Relaxed structures from a DFT study of AlEt3 adsorbed on Ru(0001), with a quarter layer of O in hcp hollows (2×2)

They can include metastable forms and reference structures, such as a clean host or a free molecule. Learned potentials proposed many of the starting structures, and made any amorphous part.

A slab (AlC6H15O4Ru64), relaxed in r2SCAN+rVV10 with the first 32 atoms held:
90
Lattice="10.788 0 0 -5.394 9.3427 0 0 0 28" pbc="T T F"
Ru 0 1.557 5
Ru 2.697 1.557 5
Ru 5.394 1.557 5
Ru 8.091 1.557 5
Ru -1.349 3.893 5
Ru 1.349 3.893 5
Ru 4.045 3.893 5
Ru 6.743 3.893 5
Ru -2.697 6.229 5
Ru 0 6.229 5
Ru 2.697 6.229 5
Ru 5.394 6.229 5
Ru -4.045 8.564 5
Ru -1.349 8.564 5
Ru 1.349 8.564 5
Ru 4.045 8.564 5
Ru 1.349 0.779 7.126
Ru 4.045 0.779 7.126
Ru 6.743 0.779 7.126
Ru 9.44 0.779 7.126
Ru 0 3.114 7.126
Ru 2.697 3.114 7.126
Ru 5.394 3.114 7.126
Ru 8.091 3.114 7.126
Ru -1.349 5.45 7.126
Ru 1.349 5.45 7.126
Ru 4.045 5.45 7.126
Ru 6.743 5.45 7.126
Ru -2.697 7.786 7.126
Ru 0 7.786 7.126
Ru 2.697 7.786 7.126
Ru 5.394 7.786 7.126
Ru 0.008 1.552 9.215
Ru 5.4 1.552 9.215
Ru -2.69 6.227 9.213
Ru 2.703 6.228 9.212
Ru 2.7 1.53 9.286
Ru 8.096 1.527 9.275
Ru -1.322 3.904 9.273
Ru 1.325 3.9 9.26
Ru 4.074 3.897 9.265
Ru 6.72 3.907 9.269
Ru -0.001 6.201 9.264
Ru 5.405 6.202 9.262
Ru -4.018 8.577 9.285
Ru -1.371 8.579 9.283
Ru 1.377 8.578 9.268
Ru 4.022 8.582 9.265
Ru 2.699 3.132 11.303
Ru 8.09 3.114 11.268
Ru 1.266 5.403 11.317
Ru 4.14 5.404 11.319
Ru 0.013 7.776 11.294
Ru 5.381 7.776 11.29
Ru 2.699 7.878 11.34
Ru 1.432 0.729 11.369
Ru 3.972 0.735 11.366
Ru 6.83 0.736 11.359
Ru 9.36 0.739 11.36
Ru -0.01 3.201 11.355
Ru 5.407 3.201 11.356
Ru -1.269 5.393 11.357
Ru 6.671 5.399 11.355
Ru -2.696 7.873 11.363
O -0.003 1.555 12.49
O 5.41 1.558 12.492
O -2.691 6.216 12.489
O 2.7 6.219 12.573
H 3.237 3.69 13.12
H 0.055 7.271 13.264
H 5.27 7.311 13.27
H 1.529 3.466 13.777
C 2.569 3.693 14.045
H 1.003 8.535 14.131
C 0.348 7.673 14.281
Al 2.68 5.711 14.361
C 5.069 7.57 14.351
H 4.424 8.452 14.356
H 3.018 1.635 14.657
H 6.052 7.857 14.735
H -0.599 8.031 14.696
C 3.126 2.663 15.016
H 5.176 5.53 15.016
C 4.451 6.354 15.036
C 1.004 6.547 15.077
H 4.187 2.833 15.21
H 0.26 5.76 15.253
H 2.599 2.728 15.972
H 4.324 6.602 16.099
H 1.247 6.948 16.07

A slab (AlC6H15O4Ru64), relaxed in r2SCAN+rVV10 with the first 32 atoms held:
90
Lattice="10.788 0 0 -5.394 9.3427 0 0 0 28" pbc="T T F"
Ru 0 1.557 5
Ru 2.697 1.557 5
Ru 5.394 1.557 5
Ru 8.091 1.557 5
Ru -1.349 3.893 5
Ru 1.349 3.893 5
Ru 4.045 3.893 5
Ru 6.743 3.893 5
Ru -2.697 6.229 5
Ru 0 6.229 5
Ru 2.697 6.229 5
Ru 5.394 6.229 5
Ru -4.045 8.564 5
Ru -1.349 8.564 5
Ru 1.349 8.564 5
Ru 4.045 8.564 5
Ru 1.349 0.779 7.126
Ru 4.045 0.779 7.126
Ru 6.743 0.779 7.126
Ru 9.44 0.779 7.126
Ru 0 3.114 7.126
Ru 2.697 3.114 7.126
Ru 5.394 3.114 7.126
Ru 8.091 3.114 7.126
Ru -1.349 5.45 7.126
Ru 1.349 5.45 7.126
Ru 4.045 5.45 7.126
Ru 6.743 5.45 7.126
Ru -2.697 7.786 7.126
Ru 0 7.786 7.126
Ru 2.697 7.786 7.126
Ru 5.394 7.786 7.126
Ru 0.008 1.553 9.214
Ru 5.4 1.553 9.213
Ru -2.689 6.226 9.215
Ru 2.704 6.225 9.217
Ru 2.7 1.528 9.279
Ru 8.097 1.528 9.274
Ru -1.32 3.904 9.275
Ru 1.322 3.906 9.264
Ru 4.075 3.902 9.267
Ru 6.719 3.907 9.27
Ru 0.003 6.198 9.267
Ru 5.403 6.197 9.266
Ru -4.017 8.576 9.279
Ru -1.374 8.578 9.275
Ru 1.376 8.577 9.267
Ru 4.022 8.58 9.264
Ru 2.698 3.127 11.29
Ru 8.091 3.115 11.268
Ru 1.272 5.402 11.341
Ru 4.138 5.401 11.343
Ru 0.011 7.782 11.291
Ru 5.382 7.78 11.288
Ru 2.699 7.875 11.337
Ru 1.433 0.73 11.36
Ru 3.971 0.733 11.354
Ru 6.833 0.739 11.357
Ru 9.359 0.743 11.357
Ru -0.007 3.203 11.356
Ru 5.405 3.204 11.354
Ru -1.267 5.394 11.361
Ru 6.671 5.4 11.358
Ru -2.698 7.873 11.357
O 0.003 1.555 12.488
O 5.406 1.557 12.486
O -2.69 6.221 12.49
O 2.713 6.223 12.588
H 3.204 3.241 13.162
H 0.472 7.952 13.171
H 4.983 8.054 13.195
H 1.62 3.166 14.063
H -1.067 7.638 14.07
C 2.706 3.179 14.181
H 5.775 6.795 14.221
C 0.017 7.703 14.189
C 5.222 7.735 14.257
H 0.16 5.572 14.431
H 3.026 2.191 14.531
Al 2.637 6.194 14.457
H -4.89 8.526 14.598
H 0.251 8.625 14.729
C 0.68 6.474 14.783
C 3.223 4.358 14.989
C 3.9 7.644 15.007
H 3.413 8.627 14.999
H 4.316 4.296 15.059
H 0.528 6.494 15.871
H 2.856 4.24 16.02
H 4.133 7.441 16.063

A slab (AlC6H15O4Ru64), relaxed in r2SCAN+rVV10 with the first 32 atoms held:
90
Lattice="10.788 0 0 -5.394 9.3427 0 0 0 28" pbc="T T F"
Ru 0 1.557 5
Ru 2.697 1.557 5
Ru 5.394 1.557 5
Ru 8.091 1.557 5
Ru -1.349 3.893 5
Ru 1.349 3.893 5
Ru 4.045 3.893 5
Ru 6.743 3.893 5
Ru -2.697 6.229 5
Ru 0 6.229 5
Ru 2.697 6.229 5
Ru 5.394 6.229 5
Ru -4.045 8.564 5
Ru -1.349 8.564 5
Ru 1.349 8.564 5
Ru 4.045 8.564 5
Ru 1.349 0.779 7.126
Ru 4.045 0.779 7.126
Ru 6.743 0.779 7.126
Ru 9.44 0.779 7.126
Ru 0 3.114 7.126
Ru 2.697 3.114 7.126
Ru 5.394 3.114 7.126
Ru 8.091 3.114 7.126
Ru -1.349 5.45 7.126
Ru 1.349 5.45 7.126
Ru 4.045 5.45 7.126
Ru 6.743 5.45 7.126
Ru -2.697 7.786 7.126
Ru 0 7.786 7.126
Ru 2.697 7.786 7.126
Ru 5.394 7.786 7.126
Ru 0.008 1.552 9.215
Ru 5.404 1.554 9.203
Ru -2.689 6.222 9.204
Ru 2.702 6.226 9.216
Ru 2.705 1.529 9.27
Ru 8.099 1.525 9.271
Ru -1.317 3.901 9.27
Ru 1.325 3.912 9.274
Ru 4.071 3.906 9.273
Ru 6.721 3.906 9.262
Ru 0.008 6.208 9.285
Ru 5.397 6.2 9.273
Ru -4.018 8.571 9.27
Ru -1.374 8.58 9.283
Ru 1.37 8.568 9.285
Ru 4.017 8.575 9.274
Ru 1.42 0.738 11.345
Ru 2.699 3.108 11.295
Ru 8.093 3.113 11.26
Ru 5.409 3.208 11.341
Ru -1.263 5.386 11.348
Ru 6.671 5.391 11.343
Ru -0.025 7.799 11.347
Ru 5.4 7.787 11.295
Ru 3.976 0.747 11.35
Ru 6.839 0.735 11.35
Ru 9.362 0.74 11.354
Ru -0.005 3.2 11.354
Ru 1.28 5.403 11.361
Ru 4.128 5.403 11.353
Ru -2.704 7.861 11.351
Ru 2.701 7.869 11.363
O 0.003 1.555 12.497
O 5.439 1.582 12.469
O -2.689 6.175 12.474
O 2.71 6.221 12.503
H 3.219 3.041 13.228
H 0.299 7.35 13.209
H 5.716 7.364 13.221
Al -2.026 8.967 13.818
H 1.669 2.477 13.992
C -0.287 7.901 14.014
H 5.408 8.992 13.973
C 2.727 2.666 14.175
C 5.788 7.987 14.162
H 6.527 0.182 14.35
H -0.659 7.003 14.53
C 3.481 1.45 14.687
C -3.571 7.967 14.673
H 4.54 1.695 14.804
H 2.807 3.546 14.824
H -3.24 6.932 14.8
H 5.073 7.474 14.815
C 0.781 8.618 14.846
H 1.652 7.984 15.036
H 3.096 1.228 15.694
H -3.577 8.423 15.675
H 0.371 8.923 15.813

The free adsorbate (AlC6H15), relaxed in r2SCAN+rVV10:
22
AlC6H15
Al 0 0 0.037
C 0.042 -2.974 -0.045
C 0.93 -1.728 0.049
H 0.617 -3.904 -0.013
H -0.681 -3.015 0.773
H -0.536 -2.986 -0.972
H 1.671 -1.731 -0.762
H 1.543 -1.774 0.96
C -2.597 1.452 -0.046
C -1.962 0.059 0.046
H -2.315 1.961 -0.971
H -3.69 1.419 -0.017
H -2.273 2.096 0.775
H -2.311 -0.451 0.955
H -2.335 -0.579 -0.767
C 2.556 1.521 -0.041
C 1.031 1.67 0.046
H 2.949 0.918 0.781
H 2.858 1.023 -0.965
H 3.074 2.484 -0.01
H 0.668 2.31 -0.768
H 0.762 2.227 0.954

A slab (AlC6H15O4Ru64), relaxed in rev-vdW-DF2 with the first 32 atoms held:
90
Lattice="10.8452 0 0 -5.4226 9.3922 0 0 0 28.1484" pbc="T T F"
Ru 0 1.565 5.027
Ru 2.711 1.565 5.027
Ru 5.423 1.565 5.027
Ru 8.134 1.565 5.027
Ru -1.356 3.914 5.027
Ru 1.356 3.914 5.027
Ru 4.066 3.914 5.027
Ru 6.779 3.914 5.027
Ru -2.711 6.262 5.027
Ru 0 6.262 5.027
Ru 2.711 6.262 5.027
Ru 5.423 6.262 5.027
Ru -4.066 8.609 5.027
Ru -1.356 8.609 5.027
Ru 1.356 8.609 5.027
Ru 4.066 8.609 5.027
Ru 1.356 0.783 7.164
Ru 4.066 0.783 7.164
Ru 6.779 0.783 7.164
Ru 9.49 0.783 7.164
Ru 0 3.131 7.164
Ru 2.711 3.131 7.164
Ru 5.423 3.131 7.164
Ru 8.134 3.131 7.164
Ru -1.356 5.479 7.164
Ru 1.356 5.479 7.164
Ru 4.066 5.479 7.164
Ru 6.779 5.479 7.164
Ru -2.711 7.827 7.164
Ru 0 7.827 7.164
Ru 2.711 7.827 7.164
Ru 5.423 7.827 7.164
Ru 2.718 1.536 9.315
Ru 8.137 1.536 9.314
Ru 0.007 1.562 9.267
Ru 5.43 1.562 9.265
Ru -1.329 3.927 9.315
Ru 1.332 3.929 9.311
Ru 4.094 3.926 9.324
Ru 6.753 3.927 9.321
Ru 0.004 6.233 9.321
Ru 5.427 6.232 9.324
Ru -2.706 6.258 9.265
Ru 2.718 6.257 9.265
Ru -4.039 8.619 9.313
Ru -1.379 8.624 9.318
Ru 1.382 8.62 9.321
Ru 4.041 8.622 9.312
Ru 2.7 3.125 11.346
Ru 8.143 3.126 11.347
Ru -0.001 7.827 11.33
Ru 5.422 7.84 11.347
Ru 1.441 0.734 11.403
Ru 3.997 0.734 11.417
Ru 6.858 0.728 11.42
Ru 9.414 0.739 11.399
Ru 0 3.218 11.398
Ru 5.421 3.215 11.416
Ru -1.27 5.439 11.419
Ru 1.277 5.443 11.419
Ru 4.15 5.433 11.419
Ru 6.706 5.435 11.416
Ru -2.705 7.913 11.418
Ru 2.702 7.911 11.418
O 5.43 1.559 12.558
O -2.703 6.261 12.558
O 2.715 6.258 12.559
O 0.006 1.562 12.653
H 2.547 2.866 13.315
H 8.457 3.131 13.312
H 5.263 8.105 13.313
H 7.069 2.902 14.419
C 8.168 2.962 14.409
C 2.548 3.187 14.416
H 3.046 4.168 14.434
H 6.148 7.017 14.424
C 5.548 7.94 14.412
Al 0.001 1.564 14.546
H 8.369 0.822 14.645
H 0.595 4.081 14.661
H -3.543 9.179 14.659
H 3.211 2.439 14.878
H 8.48 3.908 14.88
H 4.57 7.739 14.878
C 8.887 1.744 14.967
C 1.134 3.168 14.975
C -4.604 9.17 14.973
H 8.806 1.768 16.071
H 1.197 3.22 16.08
H -4.591 9.089 16.078

A slab (AlC6H15O4Ru64), relaxed in vdW-DF2 with the first 32 atoms held:
90
Lattice="11.1785 0 0 -5.5893 9.6809 0 0 0 29.0136" pbc="T T F"
Ru 0 1.613 5.181
Ru 2.795 1.613 5.181
Ru 5.589 1.613 5.181
Ru 8.384 1.613 5.181
Ru -1.398 4.034 5.181
Ru 1.398 4.034 5.181
Ru 4.191 4.034 5.181
Ru 6.987 4.034 5.181
Ru -2.795 6.455 5.181
Ru 0 6.455 5.181
Ru 2.795 6.455 5.181
Ru 5.589 6.455 5.181
Ru -4.191 8.874 5.181
Ru -1.398 8.874 5.181
Ru 1.398 8.874 5.181
Ru 4.191 8.874 5.181
Ru 1.398 0.807 7.384
Ru 4.191 0.807 7.384
Ru 6.987 0.807 7.384
Ru 9.782 0.807 7.384
Ru 0 3.227 7.384
Ru 2.795 3.227 7.384
Ru 5.589 3.227 7.384
Ru 8.384 3.227 7.384
Ru -1.398 5.647 7.384
Ru 1.398 5.647 7.384
Ru 4.191 5.647 7.384
Ru 6.987 5.647 7.384
Ru -2.795 8.068 7.384
Ru 0 8.068 7.384
Ru 2.795 8.068 7.384
Ru 5.589 8.068 7.384
Ru 0.006 1.61 9.548
Ru 5.596 1.611 9.541
Ru 2.801 6.45 9.541
Ru -2.79 6.45 9.541
Ru 2.801 1.579 9.605
Ru 8.387 1.579 9.604
Ru -1.366 4.05 9.604
Ru 4.223 4.048 9.615
Ru 1.368 4.051 9.6
Ru 6.957 4.051 9.611
Ru 0.004 6.42 9.611
Ru 5.593 6.42 9.615
Ru -4.16 8.887 9.604
Ru -1.426 8.892 9.606
Ru 1.429 8.888 9.611
Ru 4.161 8.89 9.6
Ru 2.782 3.222 11.684
Ru 8.393 3.222 11.684
Ru -0.001 8.068 11.67
Ru 5.588 8.081 11.684
Ru 1.499 0.75 11.761
Ru 7.082 0.744 11.775
Ru 4.106 0.751 11.773
Ru 9.692 0.753 11.756
Ru -0.001 3.331 11.756
Ru 5.589 3.328 11.771
Ru -1.296 5.597 11.775
Ru 1.304 5.602 11.774
Ru 4.289 5.592 11.774
Ru 6.9 5.596 11.771
Ru -2.789 8.171 11.773
Ru 2.787 8.169 11.774
O 5.597 1.605 12.895
O -2.785 6.454 12.895
O 2.798 6.45 12.896
O 0.006 1.61 13.025
H 8.534 3.12 13.824
H 2.632 3.156 13.825
H 5.604 8.246 13.825
C 8.474 3.043 14.944
C 2.596 3.244 14.945
C 5.704 8.231 14.945
Al 0.004 1.611 14.95
H 8.678 0.897 15.153
H 7.401 3.035 15.162
H 0.635 4.137 15.159
H 3.125 4.177 15.164
H 6.247 7.305 15.16
H -3.717 9.478 15.156
H 3.196 2.406 15.312
H -2.279 3.979 15.314
H 4.681 8.131 15.317
C 9.23 1.801 15.445
C 1.143 3.206 15.448
C -4.776 9.506 15.446
H 9.21 1.814 16.545
H 1.167 3.214 16.548
H -4.779 9.482 16.547
